Relaxed structures: Fm-3m Au(111) on F-43m GaP(111)B

7 cells of Au(111) on 4 of GaP(111)B, with [3-1-2] along [10-1]; the film is strained by −0.1% and −0.1% in the plane and +0.1% along its normal. The learned potential PET-MAD placed the film on the substrate, for up to three pairs of terminations. DFT then relaxed up to 6 Å on each side of the interface, with the rest of the substrate held and the rest of the film rigid, and the same atoms of each slab alone.

The slab of F-43m GaP(111)B alone (32 Ga and 32 P atoms), relaxed in r2SCAN+rVV10:
64
Lattice="7.6854 0 0 -3.8427 6.6558 0 0 0 38.4" pbc="T T F"
P 3.844 4.443 6.874
Ga 3.846 2.469 8.389
Ga -2.137 5.426 8.396
Ga 2.137 5.429 8.394
P 3.84 0.002 8.86
Ga 0.003 2.227 9.189
P 1.94 3.34 9.483
P 5.75 3.339 9.486
P 3.843 6.647 9.483
Ga 3.841 0.005 11.408
Ga -0.001 0.017 11.82
Ga -1.903 3.321 11.822
Ga 1.908 3.322 11.821
P 1.972 1.081 12.479
P 5.71 1.078 12.479
P 3.844 4.438 12.524
P 0.001 4.501 12.479
Ga 1.921 1.109 14.845
Ga 5.764 1.109 14.845
Ga 0 4.437 14.845
Ga 3.843 4.437 14.845
P 0 2.219 15.629
P 3.843 2.219 15.629
P -1.921 5.546 15.629
P 1.921 5.546 15.629
Ga 0 2.219 17.982
Ga 3.843 2.219 17.982
Ga -1.921 5.546 17.982
Ga 1.921 5.546 17.982
P 0 0 18.767
P 3.843 0 18.767
P -1.921 3.328 18.767
P 1.921 3.328 18.767
Ga 0 0 21.12
Ga 3.843 0 21.12
Ga -1.921 3.328 21.12
Ga 1.921 3.328 21.12
P 1.921 1.109 21.904
P 5.764 1.109 21.904
P 0 4.437 21.904
P 3.843 4.437 21.904
Ga 1.921 1.109 24.257
Ga 5.764 1.109 24.257
Ga 0 4.437 24.257
Ga 3.843 4.437 24.257
P 0 2.219 25.042
P 3.843 2.219 25.042
P -1.921 5.546 25.042
P 1.921 5.546 25.042
Ga -0.001 2.201 27.393
Ga 3.841 2.218 27.414
Ga -1.937 5.554 27.393
Ga 1.935 5.555 27.393
P 7.684 0 28.14
P -1.891 3.346 28.193
P 1.888 3.346 28.192
P -0.001 6.618 28.192
Ga 3.84 0.476 30.492
Ga 2.331 3.089 30.492
Ga 5.349 3.089 30.492
Ga 3.84 6.655 30.474
P 1.858 1.074 31.485
P 5.822 1.073 31.485
P 3.84 4.506 31.485

The strained slab of Fm-3m Au(111) alone (35 Au atoms), relaxed in r2SCAN+rVV10:
35
Lattice="7.6854 0 0 -3.8427 6.6558 0 0 0 23.04" pbc="T T F"
Au -0.258 0.817 6.781
Au 2.487 1.767 6.782
Au 5.232 2.718 6.781
Au 0.292 3.67 6.782
Au 3.037 4.62 6.782
Au -1.904 5.571 6.781
Au 0.841 6.522 6.781
Au 3.026 0.176 9.175
Au 5.771 1.127 9.175
Au 0.83 2.079 9.175
Au 3.575 3.029 9.175
Au -1.366 3.98 9.175
Au 1.379 4.931 9.175
Au 4.124 5.882 9.175
Au 1.373 0.477 11.528
Au 4.118 1.428 11.528
Au -0.823 2.379 11.528
Au 1.922 3.33 11.528
Au 4.667 4.281 11.528
Au -0.274 5.231 11.528
Au 2.471 6.182 11.528
Au -0.269 0.793 13.902
Au 2.476 1.744 13.902
Au 5.221 2.694 13.902
Au 0.28 3.645 13.902
Au 3.025 4.596 13.902
Au -1.916 5.547 13.902
Au 0.829 6.498 13.902
Au 3.026 0.16 16.334
Au 5.771 1.111 16.334
Au 0.83 2.062 16.334
Au 3.575 3.013 16.334
Au -1.366 3.964 16.334
Au 1.379 4.914 16.334
Au 4.124 5.865 16.334

The interface (35 Au, 32 Ga and 32 P atoms), relaxed in r2SCAN+rVV10:
99
Lattice="7.6854 0 0 -3.8427 6.6558 0 0 0 48" pbc="T T F"
Ga 1.921 1.27 6.606
Ga 0.139 4.359 6.603
Ga 3.709 4.362 6.603
P -0.211 2.099 6.706
P 4.053 2.099 6.705
P 1.922 5.79 6.707
P -1.918 5.549 6.774
Ga -0.006 2.216 9.097
Ga 3.852 2.216 9.097
Ga 1.924 5.557 9.098
Ga -1.919 5.549 9.185
P 3.851 0.005 9.923
P 7.681 0.006 9.923
P 1.923 3.329 9.911
P 5.765 3.322 9.923
Ga 0 0 12.267
Ga 3.843 0 12.267
Ga -1.921 3.328 12.267
Ga 1.921 3.328 12.267
P 1.921 1.109 13.051
P 5.764 1.109 13.051
P 0 4.437 13.051
P 3.843 4.437 13.051
Ga 1.921 1.109 15.404
Ga 5.764 1.109 15.404
Ga 0 4.437 15.404
Ga 3.843 4.437 15.404
P 0 2.219 16.189
P 3.843 2.219 16.189
P -1.921 5.546 16.189
P 1.921 5.546 16.189
Ga 0 2.219 18.542
Ga 3.843 2.219 18.542
Ga -1.921 5.546 18.542
Ga 1.921 5.546 18.542
P 0 0 19.326
P 3.843 0 19.326
P -1.921 3.328 19.326
P 1.921 3.328 19.326
Ga 0 0 21.679
Ga 3.843 0 21.679
Ga -1.921 3.328 21.679
Ga 1.921 3.328 21.679
P 1.921 1.109 22.464
P 5.764 1.109 22.464
P 0 4.437 22.464
P 3.843 4.437 22.464
Ga 1.905 1.09 24.838
Ga 5.764 1.109 24.774
Ga 3.866 4.433 24.838
Ga -0.01 4.459 24.837
P -0.036 2.223 25.575
P 3.857 2.186 25.574
P 1.941 5.575 25.57
P -1.923 5.546 25.71
Ga 3.919 2.131 27.927
Ga -0.115 2.198 27.929
Ga 1.957 5.657 27.923
Ga -1.923 5.543 28.127
P 1.922 3.33 28.295
P 0.009 0.062 28.882
P 5.702 3.304 28.889
P 0.047 6.613 28.882
Ga 1.932 3.33 30.506
Au -0.104 0.833 31.168
Au 5.088 2.836 31.185
Au 0.771 6.331 31.169
Au 2.667 1.556 32.005
Au 0.017 3.548 32.003
Au 3.078 4.878 32.002
Au -1.914 5.546 32.009
Au 5.762 1.087 33.412
Au 0.776 2.011 34.22
Au 3.608 2.991 34.216
Au 1.366 4.948 34.221
Au 3.119 0.13 34.303
Au -1.44 3.873 34.298
Au 4.099 5.937 34.308
Au 1.375 0.45 36.588
Au 4.12 1.401 36.588
Au -0.821 2.352 36.588
Au 1.924 3.303 36.588
Au 4.669 4.254 36.588
Au -0.272 5.205 36.588
Au 2.473 6.155 36.588
Au -0.267 0.766 38.962
Au 2.478 1.716 38.962
Au 5.223 2.667 38.962
Au 0.282 3.618 38.962
Au 3.027 4.569 38.962
Au -1.914 5.52 38.962
Au 0.831 6.471 38.962
Au 3.028 0.133 41.394
Au 5.773 1.084 41.394
Au 0.832 2.035 41.394
Au 3.577 2.986 41.394
Au -1.364 3.937 41.394
Au 1.381 4.887 41.394
Au 4.126 5.838 41.394
